Relaxed structures from a DFT study of an O vacancy near the interface of Al2O3 on Ga-terminated GaAs(001)

They can include metastable forms and reference structures, such as a clean host or a free molecule. Learned potentials proposed many of the starting structures, and made any amorphous part.

A reaction's end (Al56As48Ga56H3O94, charge +1), relaxed in HSE06:
257
Lattice="11.3358 0 0 0 11.3358 0 -0.0466 0.1965 31.2178" pbc="T T T"
O 1.72 4.07 0.249
Ga 8.655 8.687 0.167
Ga 2.56 8.811 0.243
Ga 8.151 2.735 0.258
Ga 5.787 5.471 0.32
Ga 0.12 11.236 0.324
Ga 5.253 0.462 0.507
Ga 2.844 2.891 0.992
As 9.801 4.279 1.384
As 1.248 7.133 1.476
As 7.052 7.244 1.479
As 4.091 10.039 1.717
As 9.884 10.039 1.751
As 1.322 1.315 1.928
As 6.958 1.451 1.882
As 4.36 4.425 1.962
Ga 8.446 5.722 2.914
Ga 11.203 2.949 2.992
Ga 2.68 5.825 3.036
Ga 5.599 8.581 3
Ga 11.285 8.51 3.056
Ga 8.437 0.025 3.2
Ga 5.689 2.948 3.338
Ga 2.772 11.326 3.306
As 1.318 4.325 4.45
As 9.838 7.098 4.447
As 9.835 1.541 4.51
As 4.154 7.202 4.462
As 6.988 9.932 4.531
As 4.195 1.485 4.618
As 7.128 4.415 4.571
As 1.311 9.896 4.589
Ga 11.247 0.073 5.908
Ga 2.725 2.921 5.935
Ga 11.258 5.722 5.902
Ga 5.58 5.779 5.89
Ga 8.435 8.508 5.906
Ga 5.615 0.048 5.982
Ga 8.462 2.927 5.973
Ga 2.776 8.547 5.975
As 4.183 4.337 7.318
As 9.844 9.967 7.316
As 1.329 1.47 7.352
As 7.033 1.494 7.365
As 9.873 4.322 7.379
As 1.342 7.124 7.355
As 6.999 7.143 7.359
As 4.183 9.973 7.382
Ga 8.451 11.386 8.743
Ga 5.585 2.91 8.752
Ga 11.253 2.876 8.776
Ga 2.777 5.726 8.756
Ga 8.419 5.718 8.768
Ga 5.604 8.566 8.786
Ga 11.271 8.572 8.754
Ga 2.752 11.386 8.772
As 1.354 4.297 10.144
As 9.848 1.441 10.204
As 4.182 1.469 10.166
As 7.009 4.301 10.206
As 4.174 7.153 10.196
As 9.836 7.157 10.165
As 1.35 9.968 10.222
As 7.042 9.99 10.171
Ga 2.724 2.857 11.546
Ga 11.284 5.733 11.524
Ga 8.399 2.832 11.609
Ga 5.604 5.757 11.601
Ga 8.44 8.576 11.594
Ga 5.627 11.4 11.568
Ga 11.271 11.386 11.646
Ga 2.772 8.547 11.654
As 4.123 4.295 12.91
As 9.898 4.275 12.912
As 1.313 7.094 13.034
As 7.002 7.215 13.03
As 4.256 9.993 13.015
As 6.981 1.433 13.086
As 1.359 1.484 13.059
As 9.864 9.94 13.067
Ga 8.489 5.709 14.231
Ga 5.46 2.914 14.36
Ga 11.259 2.943 14.438
Ga 2.742 5.628 14.386
Ga 2.861 11.414 14.405
Ga 11.298 8.536 14.497
Ga 5.609 8.62 14.548
Ga 8.421 11.308 14.487
As 6.946 4.417 15.542
As 9.844 1.48 15.817
As 9.836 6.981 15.837
As 4.094 7.086 15.755
As 1.564 9.911 15.806
As 4.13 1.546 15.937
As 1.38 4.256 15.965
As 7.108 9.942 16.089
Ga 8.104 2.831 16.86
Ga 0.174 0.146 16.985
Ga 5.688 5.844 17.07
Ga 5.76 0.311 17.265
Ga 0.148 5.889 17.328
Ga 8.282 8.048 17.366
Ga 2.753 8.299 17.407
Ga 2.434 2.567 17.491
O 6.928 1.726 17.898
O 6.65 7.289 17.902
O 0.993 7.532 17.96
H 5.049 4.878 18.116
O 1.228 1.242 18.187
O 8.411 3.791 18.4
O 11.072 10.411 18.427
O 4.179 8.387 18.657
O 4.672 11.148 18.682
O 9.553 7.998 18.83
Al 11.277 8.715 18.828
O 11.255 4.757 18.94
O 2.944 3.688 18.973
O 2.031 9.935 19.425
Al 7.448 2.412 19.507
Al 5.87 7.783 19.525
Al 9.656 4.082 19.58
Al 1.025 11.356 19.598
Al 1.568 4.504 19.891
Al 3.683 9.615 19.859
Al 4.442 3.648 20.128
O 6.278 3.742 20.121
Al 5.187 0.506 20.16
O 9.202 2.372 20.169
O 6.902 0.735 20.314
O 5.18 6.244 20.286
O 7.404 7.085 20.315
O 1.917 6.261 20.424
O 6.064 9.382 20.485
Al 8.949 7.774 20.551
O 11.299 8.479 20.624
O 4.382 1.982 20.731
Al 6.906 5.42 20.738
O 8.785 5.018 20.807
O 10.899 11.291 20.784
O 1.81 1.026 20.957
Al 3.61 6.528 21.073
O 8.797 9.464 21.052
O 3.763 8.331 21.197
Al 7.386 10.536 21.241
O 4.128 10.853 21.23
Al 9.791 1.21 21.306
O 3.521 4.58 21.314
Al 0.613 6.996 21.42
H 0.379 4.519 21.543
Al 1.054 2.492 21.601
Al 10.452 9.801 21.593
O 11.199 5.358 21.664
Al 3.324 1.093 21.885
O 9.706 7.216 22.136
O 8.6 0.37 22.211
Al 4.998 9.279 22.227
O 10.819 2.094 22.455
O 6.765 5.326 22.529
Al 9.557 5.383 22.467
O 2.359 2.692 22.85
O 6.49 10.374 22.839
O 3.608 6.453 22.957
O 1.054 7.574 23.019
Al 3.224 4.395 23.075
O 6.03 7.927 23.074
O 6.62 2.092 23.29
O 8.86 3.866 23.265
O 10.805 9.679 23.311
Al 5.449 6.244 23.421
O 4.016 0.752 23.482
Al 7.038 3.821 23.506
O 3.701 9.347 23.611
O 4.842 4.324 23.72
Al 7.68 0.404 23.752
Al 10.599 7.626 23.831
Al 2.669 7.842 23.774
Al 9.819 2.534 23.908
O 10.477 5.84 24.035
Al 7.137 8.91 24.117
O 1.48 0.691 24.247
Al 5.322 1.561 24.336
O 2.12 4.424 24.502
O 8.287 10.222 24.53
Al 0.387 10.67 24.492
Al 3.092 10.843 24.491
Al 1.557 2.569 24.599
O 8.739 7.842 24.732
O 8.801 1.439 24.806
O 11.165 3.136 24.861
O 1.759 9.711 25.06
O 6.467 0.49 25.241
O 6.881 4.241 25.199
O 5.331 6.301 25.157
Al 10.845 4.825 25.382
O 2.324 7.175 25.453
Al 9.473 9.4 25.525
O 4.702 2.629 25.568
Al 5.102 4.446 25.56
O 11.016 8.177 25.559
O 6.143 8.98 25.664
O 10.607 10.781 25.833
O 4.012 11.394 25.948
Al 2.258 5.445 25.974
Al 1.334 8.451 26.231
Al 7.83 1.156 26.415
O 2.017 2.296 26.364
O 9.41 5.14 26.364
Al 5.889 7.361 26.406
Al 5.678 10.54 26.419
Al 8.97 7.124 26.53
Al 3.692 1.719 26.626
O 3.739 4.868 26.664
O 0.641 5.228 26.678
Al 7.659 4.575 26.752
O 7.364 6.524 26.89
O 7.926 2.775 27.049
O 8.889 8.932 27.123
O 4.611 7.25 27.609
Al 10.549 11.086 27.563
O 6.712 11.496 27.631
O 6.013 4.533 27.741
O 9.101 0.7 27.795
Al 0.858 2.298 27.775
O 2.081 9.005 27.758
O 4.831 9.847 27.872
O 0.708 0.554 28.025
O 10.674 3.17 27.983
O 9.976 6.931 27.999
Al 10.396 5.177 28.09
O 4.332 1.663 28.241
Al 4.467 5.558 28.272
Al 9.021 2.635 28.426
Al 3.735 8.548 28.404
O 11.015 9.704 28.524
O 8.587 4.512 28.71
Al 9.668 8.554 28.785
Al 4.808 11.308 28.811
Al 1.419 10.341 28.931
O 1.858 2.836 29.116
O 2.996 5.401 29.122
Al 7.686 11.453 29.232
Al 6.908 4.83 29.259
O 3.008 11.281 29.311
Al 3.114 1.707 29.552
O 0.079 5.327 29.581
O 5.648 5.989 29.723
O 8.425 9.845 29.727
Al 1.697 4.57 29.797
O 8.294 1.84 29.879
O 3.507 8.489 30.078
O 6.003 11.447 30.101
H 10.765 0.947 30.405
O 9.777 7.719 30.475
O 1.166 10.13 30.714
O 6.89 4.201 30.896
O 3.919 1.953 31.071
Ga 10.846 6.248 31.138
